Relaxed surfaces of WCuPd2Te4 (P-42m)

Miller indices refer to the conventional cell with roughly a = 6.0 Å, c = 5.9 Å. A slab's termination, or an adsorbate's site, needn't be the most stable one. Unless it was free, the lattice is the bulk crystal's, which may come from another functional.

A (001) slab (6 Cu, 12 Pd, 24 Te and 6 W atoms), relaxed in r2SCAN+rVV10:
48
Lattice="5.9968 0 0 0 11.9937 0 0 0 32.4225" pbc="T T F"
Cu 0 0 7.69
Te 4.578 4.611 8.726
Te 1.418 7.382 8.726
Te 1.521 1.561 8.773
Te 4.475 10.433 8.773
W 0 0 10.333
Pd 2.998 0 10.295
Pd 5.941 3.01 10.305
W 0 5.997 10.349
Pd 2.998 5.997 10.298
Pd 0.056 8.984 10.305
Te 4.487 1.489 11.863
Te 1.497 4.483 11.87
Te 4.5 7.511 11.87
Te 1.51 10.505 11.863
Cu 0 0 13.252
Cu 0 5.997 13.251
Te 1.498 1.491 14.668
Te 4.51 4.501 14.664
Te 1.487 7.492 14.664
Te 4.499 10.503 14.668
W 0 0 16.212
Pd 2.998 0 16.221
Pd 0.002 2.998 16.211
W 0 5.997 16.211
Pd 2.998 5.997 16.202
Pd 5.994 8.995 16.211
Te 4.51 1.496 17.758
Te 1.498 4.506 17.754
Te 4.499 7.488 17.754
Te 1.487 10.498 17.758
Cu 0 0 19.172
Cu 0 5.997 19.17
Te 1.497 1.514 20.553
Te 4.487 4.508 20.559
Te 1.51 7.486 20.559
Te 4.5 10.479 20.553
W 0 0 22.073
Pd 2.998 0 22.124
Pd 5.941 2.987 22.117
W 0 5.997 22.089
Pd 2.998 5.997 22.127
Pd 0.056 9.006 22.117
Te 1.521 4.436 23.65
Te 4.475 7.558 23.65
Te 4.578 1.386 23.697
Te 1.418 10.608 23.697
Cu 0 5.997 24.732

A (001) slab (3 Cu, 6 Pd, 12 Te and 3 W atoms), relaxed in r2SCAN+rVV10 with the first 11 atoms held:
24
Lattice="5.9968 0 0 0 5.9968 0 0 0 31.0195" pbc="T T F"
Te 1.494 1.494 11.861
Te 4.503 4.503 11.861
Cu 0 0 13.264
Te 4.503 1.494 14.667
Te 1.494 4.503 14.667
W 0 0 16.211
Pd 2.998 0 16.211
Pd 0 2.998 16.211
Te 1.494 1.494 17.755
Te 4.503 4.503 17.755
Cu 0 0 19.158
Cu 0 0 7.688
Te 4.454 1.543 8.761
Te 1.543 4.454 8.761
W 0 0 10.326
Pd 2.998 0 10.312
Pd 0 2.998 10.312
Te 4.486 1.51 20.546
Te 1.51 4.486 20.546
W 0 0 22.057
Pd 2.998 0 22.127
Pd 0 2.998 22.127
Te 1.406 1.406 23.671
Te 4.591 4.591 23.671

A (100) slab (6 Cu, 12 Pd, 24 Te and 6 W atoms), relaxed in r2SCAN+rVV10:
48
Lattice="5.8942 0 0 0 11.9937 0 0 0 32.7305" pbc="T T F"
Pd 0 0 7.563
Te 4.435 4.579 8.824
Te 1.459 7.415 8.824
Te 1.549 1.548 8.859
Te 4.345 10.446 8.859
W 0 0 10.335
Cu 2.947 0 10.313
Cu 2.947 5.997 10.336
Pd 5.885 3.021 10.376
W 0 5.997 10.394
Pd 0.009 8.972 10.376
Te 4.342 1.473 11.841
Te 1.552 10.521 11.841
Te 1.557 4.503 11.879
Te 4.337 7.491 11.879
Pd 0 0 13.351
Pd 0 5.997 13.367
Te 1.544 1.493 14.862
Te 4.351 4.508 14.877
Te 1.543 7.485 14.877
Te 4.351 10.501 14.862
W 0 0 16.355
Cu 2.947 0 16.357
Pd 0.006 2.998 16.365
W 0 5.997 16.376
Cu 2.947 5.997 16.373
Pd 5.888 8.995 16.365
Te 4.351 1.489 17.853
Te 1.544 4.504 17.868
Te 4.351 7.49 17.868
Te 1.543 10.505 17.853
Pd 0 0 19.364
Pd 0 5.997 19.379
Te 1.557 1.494 20.852
Te 4.342 4.524 20.89
Te 1.552 7.469 20.89
Te 4.337 10.499 20.852
W 0 0 22.336
Cu 2.947 0 22.394
Pd 5.885 2.976 22.354
W 0 5.997 22.395
Cu 2.947 5.997 22.418
Pd 0.009 9.018 22.354
Te 4.435 1.418 23.906
Te 1.549 4.449 23.871
Te 4.345 7.545 23.871
Te 1.459 10.576 23.906
Pd 0 5.997 25.167

A (212) slab (6 Cu, 12 Pd, 24 Te and 6 W atoms), relaxed in r2SCAN+rVV10 with the first 24 atoms held:
48
Lattice="8.4085 0 0 4.1317 12.709 0 0 0 29.1623" pbc="T T F"
Te 4.294 12.048 11.787
Te 8.391 12.018 11.875
Pd 4.277 7.099 12.329
Te 6.424 8.537 12.775
Te 10.538 8.501 12.878
Cu 2.211 3.574 13.321
Pd 6.415 3.574 13.321
W 4.277 9.928 13.321
Te 8.571 4.998 13.771
Te 4.26 4.968 13.858
Pd 0.145 0.049 14.312
Te 2.293 1.487 14.759
Te 6.406 1.451 14.861
W 8.554 2.879 15.304
Pd 6.415 9.233 15.304
Cu 10.62 9.233 15.304
Te 4.26 10.627 15.842
Te 8.571 10.658 15.754
Pd 8.554 5.708 16.296
Te 10.701 7.146 16.742
Te 6.406 7.11 16.845
Pd 2.284 2.183 17.288
Cu 6.488 2.183 17.288
W 8.554 8.538 17.288
Te 8.529 12.647 7.893
Te 5.902 10.046 8.681
Te 9.779 8.464 9.296
W 8.353 10.625 9.554
Pd 6.392 12.538 9.641
Te 5.187 6.272 9.746
Cu 5.799 0.119 9.993
Pd 7.168 8.14 10.19
Pd 2.578 6.252 10.271
Te 1.972 3.582 10.686
Pd 3.788 1.678 10.84
Te 6.316 2.592 10.812
Cu 6.266 10.515 11.237
Pd 10.568 10.52 11.173
W 4.406 4.339 11.333
Cu 6.636 5.874 11.987
Te 4.446 3.653 17.671
Te 8.545 3.568 17.818
Pd 8.448 11.398 18.288
Te 6.529 0.069 18.698
Te 2.298 0.208 19.04
W 4.484 1.573 19.22
Te 8.419 9.195 19.711
Te 4.665 2.362 21.541

A (102) slab (4 Cu, 8 Pd, 16 Te and 4 W atoms), relaxed in r2SCAN+rVV10 with the first 16 atoms held:
32
Lattice="5.9968 0 0 0 13.3637 0 0 0 27.3643" pbc="T T F"
Pd 0 13.272 11.337
Te 4.503 8.56 11.933
Te 1.494 1.94 12.059
Cu 0 3.899 12.66
W 0 10.581 12.66
Pd 2.998 10.581 12.66
Te 1.494 5.859 13.26
Te 4.503 12.603 13.387
Pd 0 7.89 13.982
Te 4.503 3.178 14.578
Te 1.494 9.922 14.704
W 0 5.199 15.305
Pd 2.998 5.199 15.305
Cu 0 11.881 15.305
Te 1.494 0.477 15.905
Te 4.503 7.221 16.032
Cu 5.945 1.675 7.622
Te 1.595 3.44 7.955
Pd 5.974 5.179 8.889
Te 4.507 0.584 9.267
Pd 2.998 2.602 10.022
W 0.002 2.68 10.043
Cu 0.114 9.35 10.292
Te 1.554 11.287 10.581
Te 4.418 4.653 10.83
Pd 0.008 2.531 16.664
Te 4.516 11.141 17.269
Te 1.416 4.645 17.358
W 5.978 13.166 17.913
Pd 2.994 13.186 17.984
Te 4.56 1.786 18.719
Te 1.362 12.521 19.915
